Relaxed surfaces of Sc3AsS3 (Pm-3m)

Miller indices refer to the conventional cell with roughly a = 5.3 Å. A slab's termination, or an adsorbate's site, needn't be the most stable one. Unless it was free, the lattice is the bulk crystal's, which may come from another functional.

A (100) slab (3 As, 9 S and 9 Sc atoms), relaxed in r2SCAN with the first 7 atoms held:
21
Lattice="5.254 0 0 0 5.254 0 0 0 28.035" pbc="T T F"
S 2.627 0 12.704
S 0 2.627 12.704
Sc 2.627 2.627 12.704
S 0 0 15.331
Sc 2.627 0 15.331
Sc 0 2.627 15.331
As 2.627 2.627 15.331
Sc 2.627 2.627 7.434
S 2.627 0 7.475
S 0 2.627 7.475
Sc 2.627 0 10.002
Sc 0 2.627 10.002
S 0 0 10.121
As 2.627 2.627 10.063
S 2.627 0 18
S 0 2.627 18
Sc 2.627 2.627 17.997
Sc 2.627 0 20.425
Sc 0 2.627 20.425
As 2.627 2.627 20.771
S 0 0 20.929

A (110) slab (4 As, 12 S and 12 Sc atoms), relaxed in r2SCAN:
28
Lattice="5.254 0 0 0 7.4303 0 0 0 29.7606" pbc="T T F"
S 0 5.83 7.345
Sc 2.627 5.416 7.727
As 2.627 0.069 9.198
S 2.627 3.798 9.407
Sc 0 7.244 9.466
Sc 2.627 1.846 11.097
S 0 1.879 11.063
S 0 5.55 11.245
Sc 2.627 5.637 11.211
S 2.627 0.022 13.029
Sc 0 3.641 13.043
As 2.627 3.704 13.013
S 0 1.827 14.866
Sc 2.627 1.838 14.869
S 0 5.542 14.894
Sc 2.627 5.553 14.891
S 2.627 3.737 16.731
Sc 0 7.356 16.718
As 2.627 7.419 16.747
S 0 1.835 18.516
Sc 2.627 1.922 18.55
S 0 5.594 18.698
Sc 2.627 5.561 18.663
Sc 0 3.529 20.295
S 2.627 0.083 20.354
As 2.627 3.784 20.563
Sc 2.627 1.7 22.034
S 0 2.114 22.415

A (310) slab (7 As, 21 S and 21 Sc atoms), relaxed in r2SCAN with the first 17 atoms held:
49
Lattice="5.254 0 0 0 16.6147 0 0 0 26.5303" pbc="T T F"
S 2.627 1.661 11.604
Sc 0 9.969 11.604
As 2.627 9.969 11.604
S 0 7.477 12.434
Sc 2.627 7.477 12.434
S 0 15.784 12.434
Sc 2.627 15.784 12.434
Sc 0 4.984 13.265
As 2.627 4.984 13.265
S 2.627 13.292 13.265
S 0 2.492 14.096
Sc 2.627 2.492 14.096
S 0 10.8 14.096
Sc 2.627 10.8 14.096
Sc 0 0 14.927
As 2.627 0 14.927
S 2.627 8.307 14.927
S 0 14.118 7.379
Sc 2.627 13.643 7.552
As 2.627 3.35 8.103
S 2.627 11.502 8.402
Sc 0 3.151 8.574
S 0 0.754 8.905
Sc 2.627 9.06 9.165
S 0 9.153 9.223
Sc 2.627 0.992 9.311
As 2.627 14.974 9.82
Sc 0 14.838 9.879
S 2.627 6.722 10.024
Sc 2.627 4.347 10.6
S 0 4.216 10.746
S 0 12.484 10.811
Sc 2.627 12.492 10.87
S 0 5.843 15.747
Sc 2.627 5.844 15.779
S 0 14.058 15.836
Sc 2.627 14.13 15.96
Sc 0 11.617 16.391
S 2.627 3.392 16.71
As 2.627 11.619 16.717
Sc 2.627 9.122 17.222
S 0 0.868 17.289
Sc 2.627 0.668 17.442
S 0 9.256 17.722
Sc 0 6.671 18.068
S 2.627 15.073 18.189
As 2.627 6.777 18.369
Sc 2.627 4.316 18.914
S 0 4.524 19.422

A (111) slab (4 As, 12 S and 12 Sc atoms), relaxed in r2SCAN with the first 10 atoms held:
28
Lattice="7.4303 0 0 3.7152 6.4348 0 0 0 27.0336" pbc="T T F"
Sc 7.43 2.145 12
Sc 5.573 5.362 12
Sc 9.288 5.362 12
S 1.858 1.072 13.517
S 5.573 1.072 13.517
S 3.715 4.29 13.517
As 7.43 4.29 13.517
Sc 3.715 0 15.034
Sc 1.858 3.217 15.034
Sc 5.573 3.217 15.034
S 6.874 1.588 6.952
S 9.728 4.082 7.465
Sc 5.654 0.005 8.177
Sc 8.54 2.096 8.571
S 3.483 1.009 8.88
Sc 3.881 3.495 9.29
S 6.155 3.628 10.27
As 11.096 6.388 10.262
S 1.945 3.193 10.778
As 3.712 2.157 16.44
S 7.43 2.228 16.606
S 5.656 5.318 16.636
S 9.212 5.323 16.623
Sc 1.757 1.019 18.011
Sc 5.671 1.02 18.009
Sc 3.715 4.411 18.017
S 3.715 2.147 19.338
As 7.427 0.014 19.591
